Relaxed structures: amorphous Co64B17Fe10C9

A learned potential made each cell by melting and quenching, and DFT then relaxed it at 0 K.

A cell of the glass, with its volume free (B17C9Co63Fe10), relaxed in r2SCAN:
99
Lattice="9.8122 0 0 0 9.8122 0 0 0 9.8122" pbc="T T T"
Co 6.526 0.955 0.028
Fe 4.287 0.108 0.123
Co 0.428 6.876 0.125
Fe 2.822 6.174 0.206
B 7.165 6.557 0.229
Co 9.782 2.979 0.252
Co 6.255 4.617 0.328
C 3.39 1.737 0.377
Co 6.193 8.333 0.426
B 7.991 9.471 0.381
Co 1.644 1.054 0.494
Co 4.97 2.743 0.7
Co 2.272 8.453 0.691
Fe 2.541 3.45 0.775
B 4.296 7.749 0.761
Fe 8.358 5.007 1.03
Co 7.592 2.637 1.297
Co 0.859 4.971 1.371
Co 8.43 7.689 1.571
B 0.38 8.821 1.656
Co 4.224 4.989 1.82
Co 9.381 0.923 1.853
B 1.212 2.188 2.073
Co 3.28 1.548 2.24
Fe 6.12 6.602 2.183
Co 4.725 9.151 2.3
Fe 7.192 9.573 2.446
Co 0.986 7.158 2.549
Co 5.745 1.615 2.605
B 2.327 5.6 2.6
Co 3.478 7.26 2.588
B 4.303 3.194 2.699
Co 9.481 3.337 2.679
Co 6.345 3.973 2.718
Co 1.83 9.56 2.78
Co 2.218 3.616 3.108
Co 8.332 5.489 3.274
C 4.329 0.676 3.531
C 4.668 6.114 3.529
Co 9.446 9.04 3.727
Co 7.841 1.922 3.827
C 9.295 7.081 3.768
Co 0.771 5.309 3.995
Co 0.889 1.624 4.066
Co 7.391 7.703 4.088
Co 4.173 4.451 4.232
C 7.491 3.959 4.363
Co 5.817 0.035 4.536
B 7.836 0.022 4.58
Co 3.565 2.035 4.615
Co 6.267 5.584 4.573
Co 3.211 9.395 4.579
Fe 2.802 6.337 4.823
Co 4.9 7.604 4.824
Co 5.83 2.843 4.884
Co 9.296 3.546 5
B 1.123 9.46 5.088
Co 0.645 7.452 5.249
Fe 2.012 3.756 5.527
Fe 8.622 5.888 5.636
Co 9.262 0.997 5.821
C 4.075 3.403 5.86
B 0.981 5.509 6.026
Co 6.95 1.259 6.197
Co 8.064 8.657 6.233
Co 1.988 1.119 6.262
Co 7.244 4.025 6.371
Co 2.615 8.274 6.461
Co 4.883 5.029 6.62
Co 6.508 6.895 6.618
C 4.749 8.416 6.663
Co 4.277 0.496 6.816
B 4.359 6.911 6.768
Co 0.406 8.979 7.14
B 1.634 2.884 7.242
B 3.292 3.778 7.232
C 8.359 6.978 7.187
Co 9.554 3.829 7.3
Co 2.679 5.965 7.338
Co 5.25 2.716 7.381
Co 0.274 6.4 7.631
Co 6.062 9.107 7.902
C 6.287 1.249 7.998
Co 8.167 0.398 8.072
B 6.146 4.459 8.096
Fe 0.395 1.579 8.167
Co 3.059 2.143 8.423
Co 7.879 5.476 8.355
Co 2.257 9.708 8.36
B 1.721 7.643 8.467
Co 3.867 8.008 8.535
Co 7.58 2.866 8.573
Co 1.654 4.367 8.662
Co 5.533 6.414 8.784
Co 8.083 7.869 8.786
Co 4.16 4.466 8.967
B 9.624 4.906 9.164
Co 0.082 9.23 9.556
B 8.674 1.32 9.786

A cell of the glass, with its volume free (B17C9Co65Fe10), relaxed in r2SCAN:
101
Lattice="9.898 0 0 0 9.898 0 0 0 9.898" pbc="T T T"
Co 0.642 2.24 0.006
Co 2.283 9.724 0.117
Fe 3.093 5.06 0.177
C 5.116 4.479 0.415
Co 8.977 6.34 0.697
C 3.789 8.599 0.69
Co 2.778 2.606 0.839
Fe 6.515 5.975 0.941
Co 6.572 0.323 0.999
Co 5.194 2.537 0.954
Co 0.769 4.459 0.99
Co 7.721 2.379 1.051
Co 1.691 6.799 1.144
Co 9.817 0.532 1.232
Co 4.12 6.828 1.312
B 7.441 7.865 1.338
Fe 4.22 0.465 1.702
B 9.517 2.87 1.674
Co 9.873 8.152 1.94
B 2.023 0.88 1.968
Co 8.211 4.408 2.046
Co 4.685 4.581 2.218
Co 5.743 8.249 2.421
Co 2.682 8.695 2.363
Co 2.365 4.944 2.552
Co 8.057 9.313 2.67
Co 1.156 2.579 2.822
Co 0.058 5.889 2.805
C 5.99 0.183 2.891
B 5.585 6.274 2.873
Co 6.23 2.079 2.952
Co 7.637 6.695 3.018
Co 3.565 2.259 3.119
Co 8.697 1.694 3.162
B 1.496 7.281 3.213
Co 0.711 0.034 3.512
B 2.698 0.442 3.589
C 5.024 3.406 3.677
Co 3.846 6.843 3.758
C 8.172 5.078 3.853
Co 6.292 4.789 4.016
C 1.648 4.042 4.066
Co 4.459 9.472 4.128
Co 9.64 4.039 4.319
Co 9.512 7.8 4.273
Co 6.884 0.256 4.54
Co 3.545 4.371 4.559
B 8.879 9.792 4.631
Co 1.39 5.923 4.811
Fe 6.111 7.617 4.787
Co 2.241 8.458 4.755
Co 7.576 2.839 4.981
Fe 0.175 1.751 5.109
Co 5.053 2.152 5.12
Co 2.763 1.161 5.553
Fe 7.983 5.981 5.61
B 3.148 6.235 5.583
C 6.603 1.452 5.907
Co 1.573 3.564 5.948
C 9.183 3.447 6.024
Co 5.066 5.616 6.009
B 0.005 7.027 6.008
Co 7.997 8.46 6.117
Co 0.462 9.3 6.056
Co 4.072 7.858 6.172
Co 5.281 9.882 6.404
Fe 8.337 0.887 6.598
Co 3.793 3.334 6.643
B 1.162 1.098 6.82
Co 1.795 7.272 6.845
Co 0.047 5.136 6.983
B 4.069 1.419 7.171
Co 7.749 3.908 7.18
B 6.57 5.475 7.272
Co 6.159 7.462 7.335
B 5.56 4.103 7.406
Co 2.78 9.503 7.438
Co 5.976 2.148 7.497
Fe 3.141 5.452 7.54
Co 9.888 2.561 7.553
Fe 9.526 7.794 7.887
B 4.692 8.715 7.991
Co 2.386 1.782 8.244
C 7.678 8.039 8.183
Fe 6.716 9.727 8.292
Co 0.398 0.182 8.486
Co 1.671 3.95 8.547
Co 7.918 6.086 8.537
B 1.562 8.307 8.585
Co 5.182 5.767 8.807
Co 4.237 3.34 8.886
Co 8.279 1.441 8.965
Co 0.995 6.185 8.967
Co 3.359 7.548 8.955
Co 4.531 0.669 9.074
Co 6.679 3.802 9.326
Co 9.036 4.062 9.308
B 6.288 1.72 9.402
Co 5.608 8.174 9.813
Co 8.357 8.772 9.816
B 0.437 8.395 9.893

A cell of the glass, with its volume free (B17C9Co63Fe10), relaxed in r2SCAN:
99
Lattice="9.7921 0 0 0 9.7921 0 0 0 9.7921" pbc="T T T"
Co 2.093 2.155 0.01
Co 1.344 5.062 0.145
Co 0.551 9.763 0.418
Co 6.139 4.183 0.533
C 6.794 8.374 0.589
Co 7.821 0.277 0.773
Co 8.734 7.73 0.776
Co 8.593 5.197 0.92
Co 4.859 8.385 0.923
Fe 3.265 6.431 1.131
Co 6.524 6.534 1.092
Co 7.979 2.79 1.21
Co 4.34 2.364 1.397
C 6.469 1.736 1.533
Co 2.384 8.585 1.46
Co 0.472 3.232 1.582
B 9.532 1.336 1.684
B 3.733 0.237 1.851
Co 0.755 6.6 2.019
Co 1.91 1.107 2.091
Fe 2.587 4.06 2.131
Co 4.821 4.992 2.236
B 6.983 4.907 2.343
Fe 5.574 0.446 2.52
Co 6.959 8.365 2.552
Co 9.755 9.101 2.584
Co 6.207 2.993 2.926
Fe 7.838 1.022 3.132
B 6.162 6.381 3.093
Co 8.375 6.552 3.054
Co 8.681 4.082 3.246
Fe 4.448 7.759 3.219
B 2.278 7.124 3.323
C 0.8 3.743 3.364
B 4.256 3.471 3.486
Co 3.85 1.521 3.642
Co 0.2 1.917 3.605
Co 2.521 9.153 3.809
C 1.932 1.237 4.04
Co 1.244 5.409 4.092
B 6.336 9.306 4.243
Fe 3.746 5.461 4.253
B 7.611 2.896 4.405
Co 2.286 3.182 4.42
Co 0.442 7.562 4.425
Co 6.279 4.792 4.452
Co 8.317 8.864 4.521
Co 6.031 1.454 4.846
Co 6.44 7.305 4.877
Co 0.709 0.075 5.097
Co 8.446 5.503 5.167
Co 4.516 9.335 5.258
Co 2.671 7.236 5.428
Co 0.041 3.424 5.517
B 4.62 7.38 5.531
Co 8.465 1.34 5.554
Co 4.576 3.323 5.597
Co 2.804 1.302 5.806
B 2.498 9.154 6.235
C 1.701 2.758 6.304
Co 7.189 3.253 6.307
Fe 2.527 4.637 6.357
Co 0.582 5.928 6.395
Co 6.787 9.283 6.441
C 6.744 1.404 6.519
Co 8.389 7.447 6.49
B 9.041 9.422 6.469
Co 4.565 5.79 6.609
B 8.811 4.515 6.928
B 5.873 7.461 6.935
Co 0.861 8.16 6.914
Fe 6.902 5.554 7.02
Co 0.669 1.278 7.212
B 8.921 2.662 7.208
B 3.581 0.312 7.294
Co 5.108 1.496 7.341
Co 4.06 8.2 7.452
Co 3.047 2.739 7.744
Co 0.676 3.768 7.929
Co 7.815 1.18 7.998
Co 5.45 3.912 8.006
Fe 2.516 6.428 8.065
C 2.386 4.495 8.382
Fe 9.227 6.143 8.488
Co 9.001 8.982 8.459
Co 2.042 9.346 8.473
Co 7.13 7.457 8.604
Co 7.991 3.821 8.675
Co 6.075 9.426 8.819
Co 4.919 6.301 8.963
B 6.986 5.521 9.142
C 4.378 2.471 9.176
Co 3.943 0.521 9.42
Co 9.52 1.961 9.39
B 3.377 7.975 9.376
Co 6.182 1.97 9.492
Co 1.084 7.479 9.563
C 9.607 3.895 9.732
Co 3.672 4.216 9.692

A cell of the glass, with its volume free (B17C9Co65Fe10), relaxed in r2SCAN:
101
Lattice="9.8732 0 0 0 9.8732 0 0 0 9.8732" pbc="T T T"
Co 8.222 6.532 0.096
Co 6.437 8.298 0.114
Co 2.456 2.732 0.337
Co 0.903 4.983 0.319
Co 2.686 6.743 0.377
Co 8.932 8.909 0.417
B 3.352 0.996 0.459
Co 8.436 4.074 0.529
Co 5.781 6.007 0.515
Co 3.719 4.734 0.638
Co 6.079 3.659 0.671
B 4.419 7.959 0.795
Co 0.657 0.811 1.014
Co 2.684 9.057 1.035
Fe 5.031 0.068 1.456
Co 0.738 7.303 1.504
Co 8.285 1.902 1.632
Co 4.556 2.293 1.833
C 6.383 1.497 1.868
C 2.864 3.44 2.024
Co 0.625 3.147 2.091
Co 7.309 9.65 2.1
Co 8.301 7.429 2.302
Co 5.84 7.677 2.344
Co 2.528 1.194 2.401
B 9.211 0.294 2.524
B 8.441 3.616 2.529
Co 2.041 5.101 2.485
Fe 7.073 5.344 2.496
Co 3.578 6.94 2.502
Fe 9.579 5.401 2.671
Co 4.539 4.487 2.776
Co 6.509 3.005 3.059
Co 1.169 9.119 3.062
C 5.196 6.126 3.203
B 1.705 6.98 3.324
Fe 3.763 9.216 3.331
B 0.026 7.437 3.631
C 7.129 8.025 3.664
Co 0.457 1.447 3.77
Fe 2.865 2.96 3.914
Fe 5.997 9.559 4.04
Co 7.886 1.407 4.057
Co 8.634 9.01 4.149
B 4.966 3.31 4.333
Co 8.438 3.93 4.504
Co 3.257 5.486 4.573
Co 5.122 7.375 4.639
Co 5.961 5.049 4.708
Co 8.124 6.606 4.789
Co 2.414 0.526 4.868
Co 4.737 1.381 4.91
Co 0.806 6.019 4.934
Co 2.783 7.832 4.875
B 9.278 2.173 5.27
Co 1.051 3.618 5.333
Co 0.703 8.694 5.404
C 6.649 0.75 5.47
C 2.55 2.297 5.735
Co 6.584 2.737 5.696
B 9.202 5.093 5.932
C 6.384 6.506 5.95
Co 4.035 3.583 6.075
Co 6.803 8.417 6.076
B 8.791 8.52 6.23
Co 8.386 0.589 6.306
B 2.412 5.046 6.322
Co 0.891 1.339 6.589
Fe 4.393 6.127 6.592
Fe 7.279 4.836 6.735
Co 4.191 8.718 6.662
B 2.18 9.371 6.741
Co 1.796 7.081 6.836
Co 9.03 3.136 6.934
Co 3.529 1.185 7
Co 8.919 6.771 7.177
Co 6.011 0.75 7.309
B 5.342 2.72 7.3
Co 0.652 4.968 7.446
Fe 2.193 3.096 7.665
Co 0.299 9.004 7.746
Co 6.594 6.699 7.932
B 5.837 8.652 7.969
Co 7.88 8.807 8.199
Co 5.162 4.505 8.346
Co 2.836 5.411 8.332
Co 7.118 2.948 8.351
Co 2.539 8.353 8.523
Co 8.992 1.024 8.552
Co 4.493 7.183 8.722
Co 1.867 0.747 8.807
B 9.048 5.126 8.772
C 3.508 3.732 8.988
Co 0.565 6.931 8.97
Co 4.639 2.155 9.111
B 7.09 4.976 9.057
Co 4.432 9.629 9.05
Fe 0.282 2.903 9.185
Co 6.822 0.85 9.749
C 8.244 2.28 9.724
B 1.013 8.813 9.828
